Relaxed structures: P-3m1 Sb2Te(0001) on P63/mcm Ti5Si3(0001)

3 cells of Sb2Te(0001) on 1 of Ti5Si3(0001), with [1-100] along [11-20]; the film is strained by −0.5% and −0.5% in the plane and +1.0% along its normal. The learned potential PET-MAD placed the film on the substrate, for up to three pairs of terminations. DFT then relaxed up to 6 Å on each side of the interface, with the rest of the substrate held and the rest of the film rigid, and the same atoms of each slab alone.

The interface (18 Sb, 15 Si, 9 Te and 25 Ti atoms), relaxed in r2SCAN+rVV10:
67
Lattice="7.44 0 0 -3.72 6.4432 0 0 0 40.96" pbc="T T F"
Si 2.897 0.001 6.58
Si -1.446 2.507 6.582
Si 2.274 3.939 6.583
Ti 5.627 0.003 6.681
Ti 0.911 1.574 6.677
Ti -2.811 4.874 6.68
Ti 3.72 2.148 7.646
Ti -0.001 4.296 7.646
Si 4.505 0 9.065
Ti -0.922 1.597 9.102
Si 1.468 2.542 9.063
Si -2.252 3.9 9.064
Ti 2.799 4.844 9.102
Ti -1.875 6.442 9.099
Ti 3.72 2.148 10.334
Ti 0 4.295 10.334
Si 2.918 0 11.615
Ti 5.58 0 11.615
Ti 0.93 1.611 11.615
Si -1.459 2.527 11.615
Si 2.261 3.916 11.615
Ti -2.79 4.832 11.615
Ti 3.719 2.147 12.884
Ti 0 4.295 12.883
Ti 1.843 0 14.152
Si 4.5 0 14.183
Ti 6.518 1.596 14.154
Si 1.469 2.545 14.185
Si -2.251 3.898 14.181
Ti 2.798 4.847 14.152
Ti 3.722 2.148 15.464
Ti -0.002 4.296 15.464
Si 3.033 0.001 16.566
Ti 5.64 0 16.649
Si -1.516 2.627 16.57
Si 2.203 3.817 16.564
Ti -2.821 4.885 16.647
Ti 0.9 1.561 16.652
Ti 3.716 2.148 18.177
Ti 0.001 4.295 18.177
Sb 6.41 1.777 19.034
Sb 2.695 4.669 19.025
Sb -1.672 6.44 19.026
Sb 3.724 2.147 20.933
Sb 0.003 4.297 20.933
Sb 3.72 6.438 21.114
Sb 1.265 2.186 22.942
Sb 4.984 4.249 22.944
Sb 1.191 6.439 22.945
Sb 6.201 2.144 24.552
Sb 2.481 4.292 24.552
Sb -1.239 6.439 24.552
Te 3.725 2.146 27.147
Te 0.005 4.293 27.147
Te -3.715 6.441 27.147
Sb 1.244 2.146 28.847
Sb -2.476 4.294 28.847
Sb 1.244 6.441 28.847
Te -1.237 2.146 30.779
Te 2.483 4.294 30.779
Te -1.237 6.441 30.779
Sb 0.006 0.003 32.75
Sb 3.726 2.15 32.75
Sb 0.006 4.298 32.75
Te 1.241 2.143 34.435
Te 4.961 4.291 34.435
Te 1.241 6.439 34.435

The strained slab of P-3m1 Sb2Te(0001) alone (18 Sb and 9 Te atoms), relaxed in r2SCAN+rVV10:
27
Lattice="7.44 0 0 -3.72 6.4432 0 0 0 28.8" pbc="T T F"
Sb -1.232 2.144 6.779
Sb 2.49 4.29 6.778
Sb -1.233 6.439 6.779
Sb 3.728 2.145 8.302
Sb 0.011 4.293 8.301
Sb -3.712 6.44 8.301
Sb 1.244 2.147 10.618
Sb -2.476 4.294 10.619
Sb 1.244 6.442 10.619
Sb -1.236 2.144 12.139
Sb 2.484 4.291 12.139
Sb -1.236 6.439 12.139
Te 3.728 2.145 14.734
Te 0.008 4.293 14.734
Te -3.712 6.441 14.734
Sb 1.247 2.146 16.434
Sb -2.473 4.293 16.434
Sb 1.247 6.441 16.434
Te -1.234 2.146 18.366
Te 2.486 4.293 18.366
Te -1.234 6.441 18.366
Sb 0.009 0.002 20.337
Sb 3.729 2.15 20.337
Sb 0.009 4.298 20.337
Te 1.244 2.143 22.023
Te -2.476 4.291 22.023
Te 1.244 6.438 22.023

The strained slab of P-3m1 Sb2Te(0001) alone (18 Sb and 9 Te atoms), relaxed in r2SCAN+rVV10:
27
Lattice="7.44 0 0 -3.72 6.4432 0 0 0 28.8" pbc="T T F"
Te 4.982 0.031 6.762
Te 1.262 2.179 6.762
Te -2.458 4.327 6.762
Sb 0.02 0.029 8.438
Sb 3.74 2.177 8.438
Sb 0.02 4.325 8.438
Te 2.501 0.03 10.412
Te -1.219 2.177 10.412
Te 2.501 4.325 10.412
Sb 4.98 0.028 12.369
Sb 1.26 2.176 12.369
Sb -2.46 4.324 12.369
Te 0.021 0.028 14.07
Te 3.741 2.176 14.07
Te 0.021 4.324 14.07
Sb 2.502 0.027 16.663
Sb -1.218 2.175 16.663
Sb 2.502 4.322 16.663
Sb 4.985 0.03 18.183
Sb 1.265 2.178 18.183
Sb -2.455 4.325 18.183
Sb 0.024 0.029 20.502
Sb 3.744 2.176 20.502
Sb 0.024 4.324 20.502
Sb 2.503 0.028 22.021
Sb -1.217 2.176 22.021
Sb 2.503 4.324 22.021

The interface (18 Sb, 15 Si, 9 Te and 25 Ti atoms), relaxed in r2SCAN+rVV10:
67
Lattice="7.44 0 0 -3.72 6.4432 0 0 0 43.2" pbc="T T F"
Ti 3.716 2.153 7.042
Si 2.938 0.02 8.195
Si 5.954 2.535 8.195
Si 2.268 3.892 8.2
Ti 5.614 0.019 8.427
Ti 0.928 1.572 8.427
Ti 4.617 4.86 8.428
Ti -0.003 4.296 9.372
Ti 3.721 2.148 9.524
Ti 1.859 0.005 10.789
Ti 6.507 1.605 10.789
Si 1.445 2.544 10.814
Si -2.24 3.919 10.814
Ti 2.797 4.831 10.79
Si 0.795 6.422 10.814
Ti 3.719 2.148 12.063
Ti -0.001 4.295 12.066
Si 2.918 0 13.339
Ti 5.58 0 13.339
Ti 0.93 1.611 13.339
Si -1.459 2.527 13.339
Si 2.261 3.916 13.339
Ti -2.79 4.832 13.339
Ti 3.72 2.148 14.615
Ti 0 4.295 14.62
Ti 1.852 0.008 15.889
Ti 6.509 1.6 15.888
Si 1.465 2.552 15.88
Si -2.241 3.899 15.881
Ti 2.802 4.836 15.887
Si 0.779 6.436 15.878
Ti 3.721 2.147 17.213
Ti 0.003 4.297 17.3
Ti 5.543 0.025 18.291
Ti 0.973 1.631 18.292
Ti 4.652 4.784 18.295
Si -1.445 2.514 18.463
Si 2.268 3.934 18.466
Si -0.817 6.439 18.466
Ti 3.724 2.15 19.828
Sb 1.027 2.072 21.007
Sb -2.432 4.524 21.013
Sb 1.429 6.298 21.009
Sb 3.729 2.151 22.53
Sb 0.011 4.3 22.504
Sb 0.01 0.003 22.756
Sb 2.486 0.008 24.874
Sb -1.234 2.147 24.874
Sb 2.494 4.3 24.873
Sb 4.968 0.003 26.414
Sb 1.248 2.151 26.414
Sb -2.471 4.299 26.414
Te 0.012 0.006 29.009
Te 3.732 2.153 29.009
Te 0.012 4.301 29.009
Sb 2.492 0.005 30.71
Sb -1.228 2.153 30.71
Sb 2.492 4.301 30.71
Te 4.971 0.004 32.641
Te 1.251 2.152 32.641
Te -2.469 4.3 32.641
Sb 0.017 0.005 34.612
Sb 3.737 2.152 34.612
Sb 0.017 4.3 34.612
Te 2.488 0.004 36.298
Te -1.232 2.152 36.298
Te 2.488 4.3 36.298
